Relaxed structures: Im-3m Li(100) on Fm-3m NdTe(100)

13 cells of Li(100) on 8 of NdTe(100), with [032] along [001]; the film is strained by +1.2% and +1.2% in the plane and −1.8% along its normal. The learned potential PET-MAD placed the film on the substrate, for up to three pairs of terminations. DFT then relaxed up to 6 Å on each side of the interface, with the rest of the substrate held and the rest of the film rigid, and the same atoms of each slab alone.

The interface (Li91Nd32Te32), relaxed in r2SCAN+rVV10:
155
Lattice="8.9645 8.9645 0 -8.9645 8.9645 0 0 0 35.84" pbc="T T F"
Te -4.478 4.481 6.637
Te 0.004 4.481 6.637
Te -8.961 8.964 6.637
Te -4.478 8.964 6.637
Te 0.004 8.964 6.637
Te 4.486 8.964 6.637
Te -4.478 13.446 6.637
Te 0.004 13.446 6.637
Nd -2.237 2.242 7.091
Nd -6.719 6.724 7.091
Nd -2.237 6.724 7.091
Nd 2.246 6.724 7.091
Nd -6.719 11.206 7.091
Nd -2.237 11.206 7.091
Nd 2.246 11.206 7.091
Nd -2.237 15.689 7.091
Nd 0 4.479 10.004
Nd -4.482 8.961 10.004
Nd 0 8.961 10.004
Nd 4.482 8.961 10.004
Nd -4.482 13.443 10.004
Nd 0 13.443 10.004
Nd 4.482 13.443 10.004
Nd 0 17.925 10.004
Te -2.24 6.72 10.184
Te 2.242 6.72 10.184
Te -6.722 11.202 10.184
Te -2.24 11.202 10.184
Te 2.242 11.202 10.184
Te 6.725 11.202 10.184
Te -2.24 15.685 10.184
Te 2.242 15.685 10.184
Te -0.003 0.024 13.191
Te 0.003 4.484 13.18
Te 4.5 4.507 13.206
Te -4.487 8.949 13.189
Te 0.019 8.968 13.173
Te 4.456 8.962 13.175
Te -0.026 13.428 13.207
Te 4.472 13.448 13.178
Nd 2.263 2.268 13.409
Nd 2.212 15.671 13.393
Nd -2.223 6.721 13.485
Nd 6.718 6.752 13.529
Nd -2.243 11.184 13.526
Nd 6.698 11.212 13.492
Nd 2.243 6.728 13.645
Nd 2.231 11.201 13.63
Nd 0.061 4.54 16.281
Nd -0.073 8.893 16.265
Nd -4.496 8.99 16.312
Nd 4.53 9.042 16.269
Nd -4.492 13.383 16.334
Nd 4.391 13.41 16.278
Nd 0.006 13.518 16.337
Nd 0 17.924 16.314
Te 2.213 2.241 16.546
Te -6.715 6.749 16.523
Te -2.198 2.322 16.693
Te -2.308 6.652 16.678
Te 6.669 6.728 16.73
Te -2.194 11.214 16.729
Te 2.3 6.771 16.892
Te 2.164 11.164 16.873
Li -2.271 4.44 18.84
Li 4.614 6.624 18.898
Li -0.097 11.292 18.897
Li -6.513 7.226 19.116
Li -2.648 7.832 19.108
Li 7.043 9.98 19.091
Li -6.846 10.588 19.12
Li -3.545 10.998 19.098
Li -0.902 15.836 19.085
Li 1.793 5.14 19.153
Li 2.79 12.652 19.187
Li 0.973 8.143 19.355
Li 3.595 9.666 19.439
Li -2.232 13.426 20.335
Li -0.118 3.119 20.595
Li -4.35 5.733 20.664
Li 0.885 14.015 20.714
Li 3.638 3.819 20.755
Li -0.701 6.233 20.784
Li -8.522 8.738 20.792
Li -4.896 9.113 20.815
Li -1.406 9.691 20.922
Li 5.228 11.597 20.863
Li 5.941 8.128 20.978
Li 1.608 10.616 21.245
Li 2.891 7.179 21.252
Li 1.323 5.009 22.426
Li -6.453 7.135 22.382
Li -2.9 7.728 22.442
Li 7.435 10.111 22.446
Li -6.974 10.702 22.383
Li -3.517 11.272 22.408
Li -0.42 12.117 22.429
Li 3.159 12.799 22.44
Li -0.907 15.518 22.41
Li -2.206 4.445 22.459
Li 4.934 5.718 22.454
Li 0.523 8.369 22.54
Li 3.982 9.439 22.562
Li -0.155 3.054 24.174
Li 3.293 3.743 24.174
Li -4.292 5.812 24.174
Li -0.844 6.502 24.174
Li 2.603 7.191 24.174
Li 6.051 7.881 24.174
Li -8.43 8.57 24.174
Li -4.982 9.26 24.174
Li -1.534 9.949 24.174
Li 1.914 10.639 24.174
Li 5.362 11.329 24.174
Li -2.224 13.397 24.174
Li 1.224 14.087 24.174
Li -2.225 4.436 25.829
Li 1.223 5.126 25.829
Li 4.671 5.816 25.829
Li -6.362 7.195 25.829
Li -2.914 7.884 25.829
Li 0.534 8.574 25.829
Li 3.981 9.263 25.829
Li 7.429 9.953 25.829
Li -7.052 10.643 25.829
Li -3.604 11.332 25.829
Li -0.156 12.022 25.829
Li 3.292 12.711 25.829
Li -0.846 15.47 25.829
Li -0.155 3.064 27.464
Li 3.292 3.754 27.464
Li -4.293 5.822 27.464
Li -0.845 6.512 27.464
Li 2.603 7.202 27.464
Li 6.051 7.891 27.464
Li -8.43 8.581 27.464
Li -4.982 9.27 27.464
Li -1.535 9.96 27.464
Li 1.913 10.649 27.464
Li 5.361 11.339 27.464
Li -2.224 13.408 27.464
Li 1.224 14.097 27.464
Li -2.226 4.445 29.278
Li 1.222 5.135 29.278
Li 4.67 5.824 29.278
Li -6.364 7.204 29.278
Li -2.916 7.893 29.278
Li 0.532 8.583 29.278
Li 3.98 9.272 29.278
Li 7.428 9.962 29.278
Li -7.053 10.651 29.278
Li -3.605 11.341 29.278
Li -0.157 12.031 29.278
Li 3.291 12.72 29.278
Li -0.847 15.479 29.278

The strained slab of Im-3m Li(100) alone (Li91), relaxed in r2SCAN+rVV10:
91
Lattice="8.9645 8.9645 0 -8.9645 8.9645 0 0 0 24" pbc="T T F"
Li -2.226 4.437 6.894
Li 1.221 5.127 6.894
Li 4.669 5.816 6.894
Li -6.364 7.195 6.894
Li -2.916 7.885 6.894
Li 0.532 8.575 6.894
Li 3.98 9.264 6.894
Li 7.428 9.954 6.894
Li -7.053 10.643 6.894
Li -3.606 11.333 6.894
Li -0.158 12.023 6.894
Li 3.29 12.712 6.894
Li -0.847 15.47 6.894
Li -0.156 3.055 8.709
Li 3.292 3.745 8.709
Li -4.293 5.814 8.709
Li -0.846 6.503 8.709
Li 2.602 7.193 8.709
Li 6.05 7.883 8.709
Li -8.431 8.572 8.709
Li -4.983 9.262 8.709
Li -1.535 9.951 8.709
Li 1.913 10.641 8.709
Li 5.361 11.33 8.709
Li -2.225 13.399 8.709
Li 1.223 14.089 8.709
Li -2.224 4.429 10.345
Li 1.223 5.118 10.345
Li 4.671 5.808 10.345
Li -6.362 7.187 10.345
Li -2.914 7.877 10.345
Li 0.534 8.566 10.345
Li 3.982 9.256 10.345
Li 7.43 9.945 10.345
Li -7.051 10.635 10.345
Li -3.604 11.325 10.345
Li -0.156 12.014 10.345
Li 3.292 12.704 10.345
Li -0.845 15.462 10.345
Li -0.155 3.046 12.002
Li 3.293 3.735 12.002
Li -4.293 5.804 12.002
Li -0.845 6.494 12.002
Li 2.603 7.183 12.002
Li 6.051 7.873 12.002
Li -8.43 8.563 12.002
Li -4.982 9.252 12.002
Li -1.534 9.942 12.002
Li 1.914 10.631 12.002
Li 5.362 11.321 12.002
Li -2.224 13.39 12.002
Li 1.224 14.079 12.002
Li -2.225 4.429 13.657
Li 1.223 5.118 13.657
Li 4.671 5.808 13.657
Li -6.362 7.187 13.657
Li -2.914 7.877 13.657
Li 0.533 8.566 13.657
Li 3.981 9.256 13.657
Li 7.429 9.945 13.657
Li -7.052 10.635 13.657
Li -3.604 11.325 13.657
Li -0.156 12.014 13.657
Li 3.292 12.704 13.657
Li -0.846 15.462 13.657
Li -0.156 3.056 15.292
Li 3.292 3.746 15.292
Li -4.293 5.815 15.292
Li -0.845 6.504 15.292
Li 2.603 7.194 15.292
Li 6.051 7.883 15.292
Li -8.431 8.573 15.292
Li -4.983 9.263 15.292
Li -1.535 9.952 15.292
Li 1.913 10.642 15.292
Li 5.361 11.331 15.292
Li -2.224 13.4 15.292
Li 1.224 14.09 15.292
Li -2.226 4.438 17.106
Li 1.222 5.127 17.106
Li 4.67 5.817 17.106
Li -6.364 7.196 17.106
Li -2.916 7.886 17.106
Li 0.532 8.575 17.106
Li 3.98 9.265 17.106
Li 7.428 9.954 17.106
Li -7.053 10.644 17.106
Li -3.605 11.333 17.106
Li -0.158 12.023 17.106
Li 3.29 12.713 17.106
Li -0.847 15.471 17.106
